Relaxed point defects in Sc2O3 (Pnma)

Each is one defect in a periodic cell, named by the atoms that it adds and removes. Nearby atoms may have rearranged, and its site needn't be the most stable one. Unless it was free, the lattice is the bulk crystal's, which may come from another functional.

O in place of one Sc atom (O73Sc47, charge -5), loosely relaxed in r2SCAN:
120
Lattice="5.6126 -9.1469 0 5.6126 9.1469 0 0 0 12.0669" pbc="T T T"
Sc 1.344 0.762 0.037
Sc 4.185 -3.835 0.605
Sc 4.162 -0.781 0.561
Sc 9.843 -0.724 0.646
Sc 9.843 2.249 0.646
Sc 4.162 2.306 0.561
Sc 4.184 5.359 0.605
O 6.392 -6.521 0.685
O 6.365 -3.779 0.75
O 0.779 -1.102 0.686
O 6.327 -0.794 0.784
O 6.327 2.318 0.784
O 6.365 5.303 0.751
O 3.008 -2.315 1.235
O 8.512 -2.306 1.151
O 3.008 3.839 1.236
O 8.512 3.831 1.151
O 3.01 0.762 1.308
O 8.433 0.762 1.254
O 5.326 -8.384 1.561
Sc 6.592 -5.4 2.363
Sc 6.567 -2.323 2.359
Sc 6.567 3.847 2.361
Sc 6.59 6.925 2.363
Sc 6.624 0.762 2.541
O 4.802 -6.417 2.692
O 4.845 -3.717 2.682
O 10.415 -1.206 2.692
O 4.812 -0.728 2.676
O 4.812 2.253 2.676
O 4.845 5.241 2.682
Sc 10.077 0.762 3.306
O 7.63 -3.795 3.402
O 7.603 -0.885 3.381
Sc 3.488 0.763 3.404
O 7.604 2.409 3.381
O 7.63 5.32 3.402
O 2.083 -0.928 3.468
O 2.082 2.452 3.468
Sc 3.692 -5.247 3.723
Sc 9.304 -2.374 3.723
Sc 3.785 -2.234 3.668
Sc 3.783 3.759 3.669
O 5.866 0.762 4.76
O 5.766 -8.384 4.883
O 5.723 -5.3 4.934
O 5.722 -2.28 4.88
O 5.722 3.805 4.879
O 5.723 6.826 4.935
O 3.54 -3.76 5.308
O 9.169 -0.828 5.281
O 3.582 -0.736 5.298
O 3.582 2.262 5.298
O 9.169 2.353 5.282
O 3.54 5.286 5.309
Sc 7.008 -0.76 5.441
Sc 7.008 2.285 5.441
Sc 6.979 -6.832 5.478
Sc 6.944 -3.808 5.482
Sc 1.367 -0.788 5.479
Sc 6.945 5.332 5.483
Sc 9.868 0.762 6.542
Sc 4.296 -5.336 6.641
Sc 4.295 -2.26 6.643
Sc 4.294 0.763 6.568
Sc 4.294 3.786 6.644
Sc 4.296 6.863 6.641
O 2.069 0.764 6.832
O 7.687 0.763 6.822
O 7.674 -5.34 6.856
O 2.062 -2.281 6.856
O 7.662 -2.306 6.855
O 7.662 3.83 6.855
O 5.474 -6.872 7.311
O 5.494 -0.743 7.335
O 5.494 2.268 7.335
O 5.475 8.397 7.312
O 5.466 -3.795 7.379
O 5.466 5.321 7.379
Sc 7.461 -3.801 8.459
Sc 7.457 -0.751 8.47
Sc 1.829 -0.721 8.467
Sc 1.828 2.246 8.467
Sc 7.457 2.276 8.47
Sc 7.462 5.326 8.458
O 3.588 -5.359 8.682
O 3.578 -2.258 8.709
O 9.2 -2.263 8.683
O 3.571 0.764 8.689
O 9.181 0.763 8.671
O 3.578 3.784 8.709
O 6.397 -5.354 9.382
O 6.384 -2.276 9.411
O 0.737 0.762 9.358
O 6.37 0.762 9.413
O 6.384 3.802 9.411
O 6.398 6.879 9.381
Sc 4.664 -6.89 9.67
Sc 4.642 -3.825 9.656
Sc 4.633 -0.751 9.676
Sc 10.276 -0.733 9.671
Sc 4.633 2.277 9.677
Sc 4.642 5.35 9.657
O 2.667 -3.844 10.686
O 8.28 -3.778 10.686
O 8.255 -0.738 10.748
O 8.255 2.262 10.748
O 2.674 -0.712 10.868
O 2.674 2.237 10.867
O 4.829 -5.306 11.208
O 10.457 0.762 11.217
O 4.83 6.83 11.209
O 4.854 -2.3 11.252
O 4.892 0.762 11.281
O 4.855 3.823 11.253
Sc 7.128 -5.322 11.389
Sc 1.516 -2.301 11.389
Sc 7.113 -2.276 11.485
Sc 7.113 3.801 11.485
Sc 7.095 0.762 11.555

O in place of one Sc atom (O73Sc47, charge -2, atomic moments summing to 0.9 μB), loosely relaxed in r2SCAN:
120
Lattice="5.6126 -9.1469 0 5.6126 9.1469 0 0 0 12.0669" pbc="T T T"
Sc 4.197 -0.757 0.534
Sc 4.196 2.284 0.532
Sc 4.12 -3.801 0.581
Sc 9.751 -0.76 0.622
Sc 9.754 2.286 0.621
Sc 4.119 5.327 0.582
O 6.337 -3.832 0.79
O 6.358 -0.758 0.769
O 6.358 2.284 0.768
O 6.337 5.356 0.79
O 6.328 -6.741 0.858
O 0.711 -0.883 0.859
O 8.506 -2.302 1.229
O 2.962 -2.248 1.238
O 2.964 3.774 1.242
O 8.508 3.827 1.228
O 8.533 0.763 1.319
O 3.278 0.764 1.566
Sc 1.339 0.762 1.878
Sc 6.556 -2.302 2.386
Sc 6.634 0.763 2.416
Sc 6.56 3.827 2.386
Sc 6.5 -5.368 2.485
Sc 6.496 6.892 2.487
O 4.759 -6.786 2.683
O 4.802 -3.808 2.668
O 4.904 -0.843 2.688
O 10.371 -0.835 2.683
O 4.906 2.37 2.688
O 4.802 5.332 2.669
O 7.623 -3.806 3.386
O 2.018 -0.756 3.367
O 7.623 -0.802 3.389
O 2.018 2.278 3.368
O 7.625 2.326 3.389
O 7.624 5.334 3.386
Sc 3.753 -2.271 3.617
Sc 9.32 -2.299 3.649
Sc 3.822 0.764 3.638
Sc 9.512 0.763 3.636
Sc 3.751 3.796 3.617
Sc 3.707 -5.321 3.65
O 5.741 -5.328 4.751
O 5.726 -2.299 4.838
O 5.756 0.763 4.769
O 5.725 3.823 4.837
O 5.742 6.853 4.752
O 5.658 -8.383 4.879
O 3.556 -0.76 5.245
O 3.557 2.285 5.246
O 3.535 -3.813 5.262
O 9.14 -0.784 5.268
O 9.14 2.31 5.268
O 3.535 5.34 5.262
Sc 6.927 -6.869 5.425
Sc 1.314 -0.75 5.425
Sc 6.936 -3.82 5.478
Sc 6.951 -0.764 5.467
Sc 6.951 2.29 5.467
Sc 6.936 5.342 5.478
Sc 4.253 -5.336 6.632
Sc 4.267 -2.291 6.607
Sc 4.245 0.762 6.617
Sc 9.892 0.763 6.618
Sc 4.267 3.818 6.606
Sc 4.253 6.862 6.632
O 7.659 -5.35 6.821
O 2.046 -2.271 6.82
O 7.656 -2.293 6.846
O 2.048 0.764 6.792
O 7.655 0.763 6.823
O 7.657 3.818 6.846
O 5.482 -6.836 7.241
O 5.483 8.361 7.24
O 5.472 -3.825 7.309
O 5.446 -0.761 7.332
O 5.446 2.286 7.331
O 5.474 5.352 7.309
Sc 1.775 -0.721 8.43
Sc 1.774 2.248 8.432
Sc 7.444 -3.84 8.456
Sc 7.49 -0.771 8.468
Sc 7.488 2.296 8.468
Sc 7.446 5.365 8.456
O 3.586 -5.357 8.704
O 3.58 -2.318 8.684
O 9.198 -2.264 8.704
O 3.554 0.765 8.67
O 9.173 0.762 8.694
O 3.579 3.847 8.682
O 0.629 0.762 9.264
O 6.372 -5.367 9.43
O 6.381 -2.31 9.392
O 6.385 0.763 9.373
O 6.381 3.838 9.393
O 6.372 6.892 9.429
Sc 4.677 -0.773 9.577
Sc 4.673 2.301 9.581
Sc 4.658 -6.915 9.743
Sc 4.635 -3.839 9.663
Sc 10.271 -0.707 9.743
Sc 4.636 5.364 9.663
O 2.771 -0.802 10.726
O 8.213 -0.784 10.745
O 2.778 2.33 10.732
O 8.213 2.308 10.744
O 2.649 -3.77 10.798
O 8.263 -3.85 10.799
O 4.91 0.761 11.237
O 4.826 -5.352 11.29
O 4.879 -2.307 11.262
O 2.329 0.742 11.265
O 10.304 0.762 11.316
O 4.881 3.834 11.263
O 4.825 6.876 11.29
Sc 7.041 -5.416 11.528
Sc 7.072 -2.32 11.477
Sc 1.422 -2.21 11.531
Sc 7.071 0.762 11.452
Sc 7.074 3.845 11.477

O in place of one Sc atom (O73Sc47, charge -4, atomic moments summing to 0.9 μB), relaxed in r2SCAN:
120
Lattice="5.6126 -9.1469 0 5.6126 9.1469 0 0 0 12.0669" pbc="T T T"
Sc 4.174 -3.818 0.592
Sc 4.17 -0.777 0.561
Sc 9.811 -0.747 0.637
Sc 4.17 2.302 0.561
Sc 9.81 2.272 0.637
Sc 4.173 5.343 0.591
O 6.333 -6.553 0.686
O 0.721 -1.069 0.686
O 6.358 -3.779 0.751
O 6.351 -0.774 0.788
O 6.35 2.299 0.789
O 6.357 5.304 0.751
O 2.979 -2.303 1.224
O 8.516 -2.309 1.15
O 2.978 3.827 1.224
O 8.516 3.834 1.15
O 3.023 0.762 1.294
O 8.531 0.763 1.295
O 5.649 -8.384 1.798
Sc 6.585 -5.414 2.377
Sc 6.558 -2.322 2.363
Sc 6.557 3.847 2.364
Sc 6.585 6.939 2.378
Sc 6.61 0.762 2.544
O 4.768 -6.494 2.662
O 4.832 -3.741 2.673
O 10.381 -1.128 2.662
O 4.811 -0.738 2.671
O 4.81 2.263 2.671
O 4.832 5.265 2.672
O 7.626 -3.795 3.387
O 7.603 -0.882 3.374
Sc 3.473 0.763 3.398
Sc 9.989 0.762 3.43
O 7.603 2.407 3.374
O 7.627 5.32 3.386
O 2.084 -0.927 3.464
O 2.084 2.453 3.464
Sc 3.694 -5.254 3.697
Sc 9.307 -2.368 3.697
Sc 3.78 -2.239 3.668
Sc 3.78 3.764 3.669
O 5.87 0.762 4.748
O 5.763 -8.385 4.9
O 5.724 -5.312 4.894
O 5.722 -2.283 4.858
O 5.722 3.807 4.858
O 5.724 6.837 4.893
O 3.539 -3.773 5.295
O 9.182 -0.798 5.253
O 3.583 -0.737 5.297
O 3.582 2.263 5.297
O 9.181 2.323 5.253
O 3.538 5.298 5.295
Sc 7.006 -0.763 5.432
Sc 7.006 2.287 5.433
Sc 6.985 -6.838 5.476
Sc 6.939 -3.81 5.471
Sc 1.374 -0.785 5.475
Sc 6.94 5.335 5.471
Sc 4.293 -5.34 6.627
Sc 4.292 -2.264 6.636
Sc 4.289 0.763 6.567
Sc 9.876 0.763 6.573
Sc 4.291 3.789 6.637
Sc 4.293 6.865 6.627
O 7.669 -5.339 6.847
O 2.058 -2.283 6.847
O 7.668 -2.297 6.837
O 2.063 0.762 6.843
O 7.69 0.762 6.821
O 7.668 3.822 6.838
O 5.471 -6.867 7.322
O 5.491 -0.745 7.332
O 5.491 2.27 7.332
O 5.471 8.392 7.322
O 5.466 -3.8 7.363
O 5.466 5.325 7.362
Sc 7.459 -3.808 8.45
Sc 7.456 -0.754 8.45
Sc 7.456 2.28 8.45
Sc 1.824 -0.725 8.472
Sc 1.825 2.25 8.472
Sc 7.459 5.333 8.45
O 3.586 -5.355 8.682
O 3.579 -2.256 8.709
O 9.198 -2.266 8.682
O 3.574 0.762 8.7
O 9.184 0.763 8.693
O 3.579 3.781 8.709
O 6.395 -5.35 9.389
O 6.39 -2.276 9.404
O 0.729 0.763 9.391
O 6.386 0.763 9.415
O 6.39 3.801 9.404
O 6.395 6.875 9.389
Sc 4.657 -6.878 9.683
Sc 4.641 -3.821 9.657
Sc 4.643 -0.751 9.673
Sc 10.27 -0.743 9.683
Sc 4.642 2.276 9.673
Sc 4.641 5.346 9.656
O 2.663 -3.836 10.696
O 8.276 -3.786 10.696
O 8.274 -0.739 10.774
O 8.274 2.264 10.774
O 2.66 -0.709 10.872
O 2.66 2.234 10.871
O 4.819 -5.299 11.214
O 4.819 6.824 11.214
O 4.856 -2.288 11.255
O 4.893 0.762 11.277
O 10.474 0.762 11.297
O 4.857 3.812 11.254
Sc 7.115 -5.319 11.412
Sc 1.502 -2.304 11.412
Sc 7.108 -2.277 11.483
Sc 7.092 0.762 11.544
Sc 7.108 3.802 11.484
Sc 1.394 0.762 12.023

Sc in place of one O atom (O71Sc49, charge +3), loosely relaxed in r2SCAN:
120
Lattice="5.6126 -9.1469 0 5.6126 9.1469 0 0 0 12.0669" pbc="T T T"
Sc 4.135 -3.749 0.607
Sc 4.186 -0.763 0.601
Sc 4.186 2.289 0.601
Sc 4.135 5.275 0.608
O 6.257 -6.946 0.72
Sc 9.724 -0.878 0.725
O 0.643 -0.674 0.719
Sc 9.725 2.404 0.725
O 6.366 -3.795 0.814
O 6.397 -0.751 0.809
O 6.397 2.276 0.809
O 6.366 5.321 0.813
O 2.887 -2.239 1.248
O 2.946 0.763 1.248
O 2.887 3.765 1.248
O 8.553 -2.344 1.349
O 8.691 0.763 1.303
O 8.553 3.869 1.349
Sc 6.54 -2.296 2.434
Sc 6.539 3.821 2.434
Sc 6.569 -5.319 2.452
Sc 0.908 0.763 2.463
Sc 6.459 0.762 2.46
Sc 6.568 6.844 2.453
O 4.846 -6.813 2.694
O 4.826 -3.766 2.665
O 4.807 -0.759 2.656
O 10.457 -0.808 2.694
O 4.807 2.283 2.657
O 4.825 5.291 2.665
O 7.593 -0.74 3.332
O 7.593 2.266 3.332
O 7.629 -3.819 3.404
O 2.021 -0.759 3.385
O 2.022 2.286 3.386
O 7.629 5.344 3.402
Sc 9.296 0.764 3.478
Sc 3.738 -5.29 3.621
Sc 9.349 -2.331 3.621
Sc 3.746 -2.267 3.653
Sc 3.712 0.762 3.67
Sc 3.747 3.792 3.654
O 5.738 -8.384 4.748
O 5.703 0.761 4.711
O 5.743 -5.322 4.784
O 5.714 -2.295 4.766
O 5.715 3.818 4.765
O 5.742 6.847 4.781
O 3.543 -3.777 5.249
O 9.096 -0.818 5.153
O 9.096 2.343 5.152
O 3.517 -0.729 5.298
O 3.517 2.254 5.298
O 3.543 5.301 5.251
Sc 6.897 -0.772 5.378
Sc 6.897 2.295 5.377
Sc 6.934 -6.845 5.489
Sc 6.947 -3.819 5.486
Sc 1.321 -0.778 5.489
Sc 6.946 5.345 5.483
Sc 9.65 0.762 6.299
Sc 4.231 -5.275 6.568
Sc 4.296 -2.276 6.606
Sc 4.294 3.799 6.607
Sc 4.232 6.8 6.568
Sc 4.266 0.762 6.658
O 7.62 0.762 6.728
O 7.66 -2.272 6.798
O 7.659 3.796 6.795
O 7.696 -5.321 6.894
O 2.085 -2.302 6.893
O 1.965 0.762 6.977
O 5.376 -6.839 7.131
O 5.379 8.363 7.129
O 5.483 -3.8 7.326
O 5.514 -0.747 7.297
O 5.514 2.271 7.297
O 5.484 5.324 7.324
Sc 5.891 -8.385 8.129
Sc 7.456 -0.75 8.302
Sc 7.455 2.277 8.302
Sc 7.442 5.294 8.448
Sc 7.444 -3.769 8.451
O 9.271 0.76 8.598
O 3.546 -5.281 8.684
O 3.701 -2.263 8.722
O 9.162 -2.341 8.686
Sc 2.165 -0.965 8.666
O 3.699 0.762 8.732
Sc 2.163 2.488 8.667
O 3.7 3.787 8.723
O 6.366 -5.346 9.441
O 6.454 -2.21 9.447
O 6.51 0.762 9.448
O 6.453 3.736 9.446
O 6.366 6.872 9.44
Sc 4.684 -3.742 9.686
Sc 4.82 -0.727 9.693
Sc 4.82 2.251 9.693
Sc 4.683 5.266 9.687
Sc 4.464 -6.636 9.833
Sc 10.077 -0.984 9.833
O 5.725 -8.382 10.189
O 2.663 -3.793 10.818
O 8.276 -3.829 10.816
O 2.685 -0.789 10.761
O 2.685 2.316 10.761
O 8.447 -0.713 10.993
O 8.447 2.238 10.993
O 4.843 -5.262 11.345
O 4.899 -2.269 11.309
O 4.903 0.762 11.301
O 4.898 3.794 11.309
O 4.843 6.787 11.344
Sc 7.056 -5.339 11.535
Sc 1.444 -2.281 11.535
Sc 7.102 -2.306 11.537
Sc 7.102 3.83 11.538
Sc 1.663 0.763 11.612
Sc 7.113 0.763 11.573

Sc in place of one O atom (O71Sc49, charge +5), loosely relaxed in r2SCAN:
120
Lattice="5.6126 -9.1469 0 5.6126 9.1469 0 0 0 12.0669" pbc="T T T"
Sc 4.137 -3.741 0.623
Sc 4.185 -0.775 0.619
Sc 4.186 2.298 0.62
Sc 4.137 5.269 0.623
O 6.26 -6.949 0.7
Sc 9.734 -0.887 0.725
O 0.646 -0.673 0.699
Sc 9.735 2.413 0.725
O 6.372 -3.793 0.808
O 6.402 -0.754 0.808
O 6.403 2.28 0.808
O 6.372 5.318 0.808
O 8.559 -2.347 1.349
O 2.882 -2.239 1.253
O 2.949 0.762 1.25
O 8.695 0.763 1.278
O 2.884 3.765 1.251
O 8.559 3.873 1.35
Sc 6.541 -2.289 2.433
Sc 6.542 3.814 2.433
Sc 6.582 -5.312 2.458
Sc 0.915 0.763 2.481
Sc 6.419 0.762 2.474
Sc 6.578 6.836 2.458
O 4.845 -6.821 2.691
O 4.829 -3.762 2.663
O 4.796 -0.753 2.666
O 10.456 -0.801 2.691
O 4.796 2.278 2.667
O 4.828 5.285 2.663
O 7.578 -0.727 3.317
O 7.576 2.251 3.317
O 7.631 -3.806 3.4
O 2.021 -0.768 3.389
Sc 9.255 0.764 3.387
O 2.021 2.29 3.39
O 7.631 5.332 3.4
Sc 3.743 -5.287 3.603
Sc 9.356 -2.335 3.603
Sc 3.755 -2.267 3.652
Sc 3.704 0.762 3.699
Sc 3.752 3.792 3.653
O 5.683 0.762 4.719
O 5.766 -8.384 4.76
O 5.748 -5.313 4.774
O 5.704 -2.293 4.766
O 5.701 3.818 4.765
O 5.75 6.837 4.774
O 9.082 -0.837 5.133
O 9.082 2.363 5.134
O 3.538 -3.765 5.251
O 3.486 -0.708 5.332
O 3.487 2.233 5.334
O 3.539 5.29 5.252
Sc 6.879 -0.77 5.364
Sc 6.878 2.296 5.362
Sc 6.911 -6.821 5.486
Sc 6.943 -3.812 5.467
Sc 1.299 -0.798 5.486
Sc 6.943 5.333 5.466
Sc 9.617 0.763 6.192
Sc 4.215 -5.253 6.565
Sc 4.296 -2.265 6.604
Sc 4.295 3.791 6.605
Sc 4.215 6.779 6.566
Sc 4.288 0.761 6.683
O 7.628 0.764 6.714
O 7.657 -2.274 6.801
O 7.657 3.798 6.802
O 7.691 -5.317 6.924
O 2.078 -2.306 6.922
O 5.342 -6.84 7.074
O 5.342 8.366 7.071
O 1.934 0.762 7.167
O 5.478 -3.792 7.321
O 5.534 -0.745 7.272
O 5.533 2.27 7.272
O 5.478 5.317 7.323
Sc 5.759 -8.384 8.062
Sc 7.451 -0.738 8.29
Sc 7.449 2.263 8.292
Sc 7.38 -3.739 8.422
Sc 7.381 5.265 8.421
O 9.268 0.762 8.617
O 3.556 -5.278 8.692
O 9.169 -2.343 8.693
O 3.723 -2.223 8.724
Sc 2.193 -0.987 8.704
Sc 2.19 2.512 8.705
O 3.721 3.748 8.725
O 3.724 0.763 8.771
O 6.382 -5.35 9.436
O 6.383 6.877 9.434
O 6.455 -2.185 9.45
O 6.508 0.762 9.453
O 6.453 3.712 9.45
Sc 4.634 -3.729 9.719
Sc 4.847 -0.72 9.743
Sc 4.846 2.244 9.744
Sc 4.634 5.254 9.721
Sc 4.477 -6.62 9.829
Sc 10.091 -1.001 9.829
O 5.921 -8.383 10.038
O 2.674 -3.789 10.815
O 8.286 -3.832 10.815
O 2.706 -0.783 10.762
O 2.706 2.309 10.763
O 8.478 -0.711 11.001
O 8.477 2.236 11.001
O 4.849 -5.25 11.339
O 4.901 -2.272 11.31
O 4.918 0.762 11.321
O 4.901 3.795 11.311
O 4.85 6.775 11.339
Sc 7.062 -5.336 11.539
Sc 1.451 -2.286 11.538
Sc 7.118 -2.306 11.543
Sc 7.118 3.832 11.543
Sc 1.685 0.762 11.644
Sc 7.143 0.761 11.597

Sc in place of one O atom (O71Sc49, charge +4, atomic moments summing to 0.8 μB), loosely relaxed in r2SCAN:
120
Lattice="5.6126 -9.1469 0 5.6126 9.1469 0 0 0 12.0669" pbc="T T T"
Sc 4.139 -3.752 0.615
Sc 4.178 -0.761 0.612
Sc 4.179 2.286 0.611
Sc 4.139 5.277 0.616
O 6.271 -6.935 0.72
Sc 9.728 -0.881 0.72
O 0.657 -0.687 0.72
Sc 9.728 2.407 0.721
O 6.37 -3.796 0.808
O 6.394 -0.753 0.808
O 6.394 2.279 0.809
O 6.37 5.323 0.807
O 2.936 0.763 1.243
O 8.557 -2.343 1.344
O 2.894 -2.242 1.251
O 8.694 0.763 1.287
O 2.894 3.766 1.251
O 8.556 3.869 1.345
Sc 6.583 -5.318 2.447
Sc 6.553 -2.295 2.437
Sc 6.553 3.82 2.437
Sc 6.582 6.844 2.447
Sc 0.924 0.763 2.456
Sc 6.462 0.763 2.462
O 4.842 -6.817 2.689
O 4.83 -3.768 2.667
O 4.807 -0.756 2.662
O 10.455 -0.805 2.689
O 4.807 2.28 2.662
O 4.83 5.294 2.666
O 7.601 -0.735 3.331
O 7.6 2.26 3.331
O 7.635 -3.818 3.403
O 2.018 -0.759 3.392
O 2.018 2.284 3.392
O 7.635 5.344 3.403
Sc 9.302 0.764 3.462
Sc 3.755 -5.289 3.624
Sc 9.367 -2.332 3.624
Sc 3.757 -2.266 3.654
Sc 3.715 0.762 3.665
Sc 3.759 3.792 3.655
O 5.698 0.762 4.712
O 5.731 -8.384 4.757
O 5.746 -5.323 4.788
O 5.718 -2.297 4.764
O 5.72 3.823 4.764
O 5.744 6.849 4.788
O 9.101 -0.817 5.165
O 9.101 2.342 5.164
O 3.552 -3.781 5.256
O 3.513 -0.73 5.305
O 3.514 2.256 5.305
O 3.552 5.305 5.257
Sc 6.893 -0.769 5.371
Sc 6.893 2.293 5.371
Sc 6.928 -6.848 5.494
Sc 6.952 -3.818 5.473
Sc 1.315 -0.775 5.493
Sc 6.952 5.345 5.471
Sc 9.631 0.763 6.286
Sc 4.234 -5.276 6.576
Sc 4.304 -2.277 6.602
Sc 4.279 0.763 6.649
Sc 4.303 3.801 6.603
Sc 4.234 6.801 6.576
O 7.611 0.762 6.716
O 7.66 -2.269 6.793
O 7.66 3.795 6.792
O 7.702 -5.314 6.904
O 2.09 -2.307 6.904
O 1.954 0.762 7.005
O 5.377 8.376 7.149
O 5.378 -6.851 7.15
O 5.486 -3.801 7.322
O 5.519 -0.747 7.281
O 5.52 2.274 7.281
O 5.486 5.326 7.321
Sc 5.855 -8.385 8.164
Sc 7.437 -0.745 8.293
Sc 7.438 2.271 8.294
Sc 7.411 -3.749 8.437
Sc 7.41 5.275 8.435
O 9.257 0.761 8.584
O 3.548 -5.265 8.681
O 9.162 -2.357 8.682
O 3.718 -2.245 8.718
Sc 2.186 -0.98 8.652
O 3.708 0.763 8.728
Sc 2.184 2.504 8.652
O 3.717 3.769 8.719
O 6.385 -5.352 9.435
O 6.444 -2.199 9.445
O 6.501 0.762 9.447
O 6.444 3.726 9.445
O 6.385 6.878 9.435
Sc 4.661 -3.74 9.698
Sc 4.822 -0.721 9.718
Sc 4.823 2.245 9.718
Sc 4.661 5.264 9.698
Sc 4.44 -6.638 9.833
Sc 10.053 -0.984 9.833
O 5.636 -8.383 10.243
O 2.691 -0.78 10.745
O 2.69 2.305 10.745
O 2.663 -3.79 10.808
O 8.276 -3.833 10.806
O 8.431 -0.725 10.989
O 8.432 2.251 10.989
O 4.844 -5.259 11.336
O 4.895 -2.267 11.308
O 4.908 0.762 11.308
O 4.894 3.792 11.309
O 4.843 6.782 11.336
Sc 7.06 -5.34 11.528
Sc 1.447 -2.28 11.528
Sc 7.105 -2.311 11.54
Sc 7.105 3.834 11.54
Sc 1.647 0.762 11.595
Sc 7.121 0.764 11.582
